Relaxed structures from a DFT study of one Ca atom on free-standing pristine monolayer 1H-MoS2

They can include metastable forms and reference structures, such as a clean host or a free molecule. Learned potentials proposed many of the starting structures, and made any amorphous part.

A slab (CaMo27S54), relaxed in r2SCAN+rVV10:
82
Lattice="14.2758 8.2421 0 -14.2758 8.2421 0 0 0 17" pbc="T T F"
S -1.589 0.917 6.132
S 1.587 0.917 6.132
S -6.351 3.666 6.07
S -3.179 3.673 6.079
S -0.001 3.67 6.093
S 3.176 3.673 6.079
S 6.349 3.666 6.07
S -11.099 6.407 6.094
S -7.934 6.412 6.074
S -4.762 6.412 6.066
S -1.588 6.408 6.074
S 1.586 6.408 6.074
S 4.76 6.412 6.066
S 7.932 6.412 6.074
S 11.097 6.407 6.094
S -9.508 9.158 6.079
S -6.343 9.159 6.066
S -3.174 9.155 6.066
S -0.001 9.152 6.07
S 3.172 9.155 6.066
S 6.341 9.159 6.066
S 9.505 9.158 6.079
S -4.757 11.906 6.074
S -1.593 11.896 6.079
S 1.591 11.896 6.079
S 4.755 11.906 6.074
S -0.001 14.65 6.132
Mo -3.22 1.859 7.639
Mo 3.218 1.859 7.639
Mo -7.932 4.579 7.626
Mo -4.769 4.587 7.626
Mo -1.59 4.59 7.64
Mo 1.587 4.59 7.64
Mo 4.767 4.588 7.626
Mo 7.929 4.579 7.626
Mo -9.508 7.323 7.64
Mo -6.344 7.327 7.621
Mo -3.175 7.328 7.621
Mo -0.001 7.327 7.626
Mo 3.173 7.328 7.622
Mo 6.341 7.328 7.622
Mo 9.506 7.323 7.64
Mo -7.92 10.078 7.626
Mo -4.76 10.071 7.621
Mo -1.59 10.062 7.626
Mo 1.588 10.062 7.626
Mo 4.758 10.071 7.622
Mo 7.918 10.078 7.626
Mo -3.182 12.814 7.64
Mo -0.001 12.767 7.64
Mo 3.179 12.814 7.64
Mo -0.001 1.884 7.668
Mo -12.646 7.3 7.668
Mo 12.643 7.3 7.668
S -1.652 0.953 9.194
S 1.65 0.953 9.194
S -6.353 3.667 9.178
S -3.196 3.692 9.187
S -0.001 3.71 9.21
S 3.194 3.692 9.187
S 6.351 3.667 9.178
S -11.064 6.388 9.21
S -7.917 6.408 9.182
S -4.762 6.418 9.176
S -1.593 6.425 9.181
S 1.59 6.425 9.182
S 4.76 6.418 9.176
S 7.914 6.408 9.182
S 11.062 6.387 9.21
S -0.001 9.15 9.179
S -9.482 9.164 9.187
S -6.338 9.157 9.176
S -3.179 9.152 9.176
S 3.176 9.152 9.176
S 6.336 9.157 9.176
S 9.48 9.163 9.187
S -4.77 11.893 9.181
S -1.601 11.871 9.187
S 1.598 11.871 9.187
S 4.767 11.893 9.182
S -0.001 14.577 9.194
Ca -0.001 0 10.934

A slab (CaMo27S54), relaxed in r2SCAN+rVV10:
82
Lattice="14.2758 8.2421 0 -14.2758 8.2421 0 0 0 17" pbc="T T F"
S -1.581 0.917 6.004
S 1.579 0.917 6.004
S -6.349 3.667 5.963
S -3.184 3.667 5.973
S -0.001 3.655 6.004
S 3.182 3.667 5.973
S 6.347 3.667 5.964
S -7.94 6.413 5.962
S -4.767 6.408 5.963
S -1.591 6.404 5.97
S 1.59 6.404 5.97
S 4.765 6.408 5.964
S 7.938 6.413 5.962
S -0.001 9.147 5.961
S -9.52 9.162 5.97
S -6.347 9.159 5.959
S -3.176 9.153 5.959
S 3.174 9.154 5.959
S 6.345 9.159 5.959
S 9.518 9.162 5.97
S -4.757 11.903 5.959
S -1.584 11.897 5.964
S 1.581 11.897 5.964
S 4.754 11.903 5.959
S -3.168 14.649 5.97
S -0.001 14.638 5.973
S 3.165 14.649 5.97
Mo -3.195 1.852 7.533
Mo 3.193 1.851 7.533
Mo -4.77 4.583 7.525
Mo -1.617 4.584 7.533
Mo 1.615 4.585 7.533
Mo 4.768 4.583 7.525
Mo 7.936 4.58 7.515
Mo -9.52 7.325 7.521
Mo -6.352 7.328 7.514
Mo -3.18 7.327 7.517
Mo -0.001 7.323 7.521
Mo 3.178 7.328 7.517
Mo 6.349 7.328 7.514
Mo 9.518 7.325 7.521
Mo -7.926 10.076 7.517
Mo -4.76 10.072 7.512
Mo -1.588 10.065 7.515
Mo 1.585 10.065 7.515
Mo 4.758 10.072 7.512
Mo 7.924 10.076 7.517
Mo -3.173 12.812 7.517
Mo -0.001 12.807 7.525
Mo 3.171 12.812 7.517
Mo 6.338 12.822 7.514
Mo -1.579 15.537 7.533
Mo 1.577 15.537 7.533
Mo -0.001 1.83 7.564
S -3.201 3.677 9.092
S -0.001 3.709 9.095
S 3.199 3.677 9.092
S -7.934 6.41 9.07
S -4.77 6.419 9.072
S -1.596 6.426 9.076
S 1.594 6.426 9.076
S 4.768 6.418 9.072
S 7.932 6.41 9.07
S -12.65 9.132 9.094
S 12.648 9.133 9.095
S -9.499 9.155 9.076
S -6.342 9.159 9.068
S -3.178 9.158 9.068
S -0.001 9.154 9.07
S 3.176 9.159 9.068
S 6.339 9.159 9.068
S 9.496 9.155 9.076
S -7.918 11.908 9.072
S -4.759 11.898 9.068
S -1.591 11.889 9.073
S 1.588 11.889 9.072
S 4.757 11.898 9.068
S 7.916 11.908 9.072
S -3.184 14.634 9.076
S -0.001 14.619 9.093
S 3.182 14.634 9.076
Ca 0 1.831 11.041

A slab (CaMo27S54), relaxed in r2SCAN+rVV10:
82
Lattice="14.2758 8.2421 0 -14.2758 8.2421 0 0 0 17" pbc="T T F"
S -3.18 3.646 5.948
S -7.942 6.392 5.944
S -4.769 6.391 5.941
S -1.594 6.392 5.948
S 4.766 6.388 5.948
S 7.939 6.394 5.942
S -6.354 9.142 5.946
S -3.179 9.137 5.938
S -0.003 9.125 5.944
S 3.173 9.125 5.946
S 6.347 9.138 5.938
S 9.524 9.14 5.946
S -7.928 11.89 5.948
S -4.756 11.885 5.938
S -1.586 11.879 5.938
S 1.583 11.873 5.941
S 4.756 11.877 5.938
S 7.927 11.886 5.938
S -3.166 14.635 5.945
S 0 14.622 5.948
S 3.172 14.623 5.947
S -0.001 3.639 5.984
S 3.173 3.642 5.984
S 1.584 6.378 5.966
S -12.693 9.137 5.984
S -9.528 9.14 5.966
S 12.699 9.142 5.966
Mo -0.011 1.804 7.539
Mo -4.771 4.561 7.497
Mo -1.615 4.573 7.505
Mo 1.585 4.567 7.537
Mo 4.785 4.573 7.509
Mo -9.522 7.298 7.509
Mo -6.353 7.305 7.497
Mo -3.183 7.31 7.497
Mo -0.009 7.304 7.509
Mo 3.181 7.301 7.509
Mo 6.354 7.311 7.498
Mo 9.521 7.307 7.498
Mo -11.096 10.046 7.537
Mo -1.59 10.049 7.494
Mo 1.583 10.045 7.497
Mo 4.76 10.049 7.494
Mo -7.93 10.062 7.509
Mo -4.761 10.054 7.494
Mo 7.931 10.055 7.494
Mo 11.1 10.056 7.509
Mo -6.335 12.804 7.498
Mo -3.17 12.797 7.494
Mo -0.003 12.787 7.497
Mo 3.171 12.787 7.497
Mo 6.34 12.798 7.494
Mo -1.584 15.542 7.509
Mo 1.586 15.514 7.505
S -3.179 9.141 9.049
S 6.347 9.143 9.05
S -4.752 11.883 9.05
S -1.589 11.876 9.05
S 4.76 11.875 9.049
S 7.923 11.884 9.05
S -3.2 3.65 9.06
S -0.036 3.659 9.087
S 3.209 3.663 9.082
S -7.932 6.382 9.053
S -4.77 6.392 9.05
S -1.607 6.407 9.06
S 1.584 6.413 9.075
S 4.779 6.406 9.063
S 7.941 6.395 9.052
S -12.692 9.096 9.087
S -9.497 9.122 9.075
S -6.34 9.138 9.052
S -0.007 9.138 9.053
S 3.176 9.14 9.052
S 9.51 9.137 9.053
S 12.668 9.124 9.077
S -7.906 11.893 9.063
S 1.584 11.872 9.05
S -3.175 14.625 9.053
S -0.006 14.603 9.06
S 3.178 14.603 9.06
Ca 1.594 2.731 11.062

A slab (CaMo27S54), relaxed in r2SCAN+rVV10:
82
Lattice="14.2758 8.2421 0 -14.2758 8.2421 0 0 0 17" pbc="T T F"
Ca 1.585 13.737 6.067
S -1.61 0.945 7.812
S 1.585 0.962 7.789
S -6.33 3.661 7.817
S -3.176 3.671 7.823
S -0.006 3.678 7.817
S 3.177 3.678 7.817
S 6.347 3.671 7.823
S -11.039 6.449 7.805
S -7.896 6.416 7.812
S -4.752 6.409 7.823
S -1.592 6.404 7.823
S 1.585 6.402 7.82
S 4.763 6.404 7.823
S 7.922 6.409 7.823
S 11.066 6.416 7.812
S -3.183 9.146 7.817
S -0.014 9.124 7.812
S 3.185 9.124 7.812
S 6.354 9.146 7.817
S -9.495 9.187 7.812
S -6.339 9.162 7.82
S 9.509 9.162 7.82
S 1.585 11.829 7.805
S -4.775 11.903 7.817
S -1.627 11.882 7.789
S 4.798 11.882 7.789
S -0.067 14.691 7.805
Mo -12.691 7.378 9.33
Mo -0.046 12.795 9.33
Mo 3.216 12.795 9.33
Mo -3.183 1.84 9.373
Mo -0.003 1.842 9.358
Mo 3.174 1.842 9.358
Mo -7.922 4.576 9.358
Mo -4.758 4.58 9.377
Mo -1.589 4.58 9.377
Mo 1.585 4.58 9.373
Mo 4.76 4.58 9.377
Mo 7.928 4.58 9.377
Mo -6.334 7.33 9.373
Mo -3.173 7.324 9.377
Mo -0.004 7.314 9.373
Mo 3.174 7.314 9.373
Mo 6.344 7.324 9.377
Mo 9.504 7.33 9.373
Mo -9.471 7.353 9.36
Mo 12.642 7.353 9.36
Mo 1.585 10.02 9.36
Mo -7.923 10.082 9.373
Mo -4.76 10.074 9.373
Mo -1.595 10.067 9.358
Mo 4.766 10.066 9.358
Mo 7.93 10.074 9.373
Mo -3.184 12.818 9.358
S -1.592 0.925 10.92
S 1.585 0.922 10.905
S -6.348 3.665 10.924
S -3.176 3.665 10.933
S -0.002 3.661 10.925
S 3.172 3.661 10.924
S 6.346 3.665 10.933
S -11.103 6.412 10.866
S -7.921 6.41 10.92
S -4.757 6.412 10.933
S -1.588 6.408 10.933
S 1.585 6.405 10.929
S 4.758 6.408 10.933
S 7.927 6.412 10.933
S 11.092 6.41 10.92
S -0.007 9.149 10.92
S 3.177 9.149 10.92
S -9.513 9.168 10.92
S -6.341 9.161 10.929
S -3.171 9.159 10.924
S 6.341 9.159 10.924
S 9.511 9.161 10.929
S -4.758 11.907 10.924
S -1.592 11.902 10.905
S 1.585 11.903 10.866
S 4.763 11.902 10.905
S -0.003 14.654 10.866

A slab (CaMo27S54), relaxed in r2SCAN+rVV10:
82
Lattice="14.2758 8.2421 0 -14.2758 8.2421 0 0 0 17" pbc="T T F"
S -2.714 14.646 5.936
Ca -0.063 14.735 6.833
S 4.785 6.41 7.744
S 6.378 9.162 7.748
S -3.121 3.639 7.776
S 0.032 3.634 7.805
S 3.187 3.642 7.767
S -6.314 3.663 7.752
S -7.928 6.409 7.76
S -4.724 6.409 7.753
S -1.552 6.407 7.768
S 1.611 6.41 7.761
S 7.989 6.406 7.758
S -12.726 9.069 7.843
S -9.51 9.146 7.772
S -6.313 9.158 7.756
S -3.126 9.177 7.777
S 0.027 9.179 7.785
S 3.186 9.184 7.762
S 9.58 9.151 7.773
S -7.894 11.902 7.754
S -4.692 11.915 7.796
S 4.758 11.922 7.782
S 1.552 12.009 7.836
S 3.081 14.652 7.833
S 12.796 9.072 7.868
S -1.507 11.98 7.854
S -2.988 14.651 7.923
Mo -7.902 4.577 9.314
Mo -4.724 4.575 9.309
Mo -1.552 4.581 9.335
Mo 1.62 4.582 9.329
Mo 4.786 4.576 9.303
Mo -9.505 7.322 9.335
Mo -6.32 7.321 9.305
Mo -3.142 7.329 9.316
Mo 0.032 7.332 9.323
Mo 3.203 7.335 9.304
Mo 6.38 7.322 9.297
Mo 9.549 7.332 9.335
Mo -11.082 10.062 9.341
Mo -7.906 10.068 9.31
Mo -4.732 10.071 9.327
Mo 1.611 10.092 9.342
Mo 4.79 10.075 9.313
Mo 7.972 10.071 9.306
Mo -6.31 12.818 9.32
Mo -3.126 1.819 9.354
Mo 0.036 1.833 9.409
Mo -1.548 10.083 9.359
Mo -3.128 12.79 9.407
Mo 3.191 12.827 9.378
Mo -12.673 7.322 9.504
Mo 0.021 12.838 9.505
Mo -1.515 15.582 9.537
S -6.31 3.659 10.863
S -3.15 3.672 10.884
S 0.038 3.703 10.912
S 3.215 3.67 10.876
S -7.897 6.408 10.869
S -4.734 6.407 10.863
S -1.558 6.421 10.879
S 1.628 6.423 10.873
S 4.792 6.413 10.853
S 7.947 6.41 10.871
S -6.326 9.145 10.867
S -3.151 9.146 10.886
S -9.481 9.157 10.878
S 0.04 9.151 10.892
S 3.21 9.155 10.872
S 6.382 9.15 10.857
S 9.539 9.162 10.885
S -7.909 11.903 10.863
S -4.764 11.88 10.909
S 4.811 11.891 10.887
S -1.561 0.978 11
S 1.638 0.957 10.977
S -11.029 6.396 10.964
S -1.575 11.864 10.991
S 1.648 11.879 10.965
S -3.188 14.637 10.962
S 0.047 14.649 11.064

A slab (CaMo27S54), relaxed in r2SCAN+rVV10:
82
Lattice="14.2758 8.2421 0 -14.2758 8.2421 0 0 0 17" pbc="T T F"
S -6.325 3.662 6.034
S -3.152 3.661 6.04
S 0.031 3.662 6.039
S 3.204 3.663 6.034
S -11.075 6.414 6.039
S -7.905 6.41 6.027
S -4.734 6.408 6.027
S -1.561 6.404 6.03
S 1.613 6.409 6.027
S 4.783 6.411 6.027
S 7.953 6.414 6.04
S -12.65 9.164 6.043
S -9.488 9.162 6.034
S -6.318 9.155 6.027
S -3.144 9.151 6.034
S 0.023 9.151 6.033
S 3.197 9.156 6.027
S 6.367 9.161 6.034
S 9.529 9.163 6.044
S -7.901 11.906 6.031
S -4.73 11.899 6.04
S -1.561 11.889 6.044
S 1.609 11.9 6.04
S 4.78 11.906 6.031
S -1.56 0.912 6.086
S -3.147 14.652 6.085
S 0.025 14.653 6.085
Mo -3.189 1.847 7.605
Mo 0.068 1.849 7.604
Mo -7.909 4.58 7.583
Mo -4.74 4.584 7.586
Mo -1.561 4.581 7.59
Mo 1.619 4.585 7.586
Mo 4.788 4.581 7.583
Mo -9.482 7.327 7.586
Mo -6.319 7.325 7.58
Mo -3.147 7.32 7.583
Mo 0.026 7.32 7.583
Mo 3.198 7.325 7.58
Mo 6.36 7.327 7.586
Mo -12.627 7.351 7.605
Mo 9.507 7.351 7.606
Mo -11.066 10.079 7.596
Mo -7.901 10.074 7.583
Mo -4.736 10.062 7.586
Mo -1.561 10.059 7.596
Mo 1.614 10.063 7.586
Mo 4.779 10.074 7.584
Mo 7.945 10.079 7.597
Mo -6.323 12.818 7.59
Mo -3.142 12.777 7.605
Mo 0.02 12.776 7.604
Mo 3.202 12.818 7.59
Mo -1.562 15.564 7.64
S -6.33 3.674 9.141
S -3.159 3.688 9.144
S 0.037 3.688 9.144
S 3.208 3.675 9.14
S -11.049 6.406 9.144
S -7.899 6.411 9.136
S -4.738 6.414 9.136
S -1.561 6.411 9.137
S 1.616 6.414 9.136
S 4.777 6.411 9.136
S 7.927 6.406 9.145
S -6.321 9.15 9.136
S -3.153 9.141 9.14
S 0.031 9.141 9.14
S -9.475 9.159 9.14
S 3.199 9.15 9.136
S 6.354 9.159 9.141
S -7.907 11.903 9.137
S -4.75 11.881 9.144
S 1.628 11.881 9.144
S 4.786 11.903 9.138
S -1.56 0.982 9.155
S -12.632 9.175 9.162
S 9.511 9.174 9.162
S -1.561 11.868 9.162
S -3.206 14.617 9.155
S 0.085 14.617 9.154
Ca -1.56 15.567 10.973
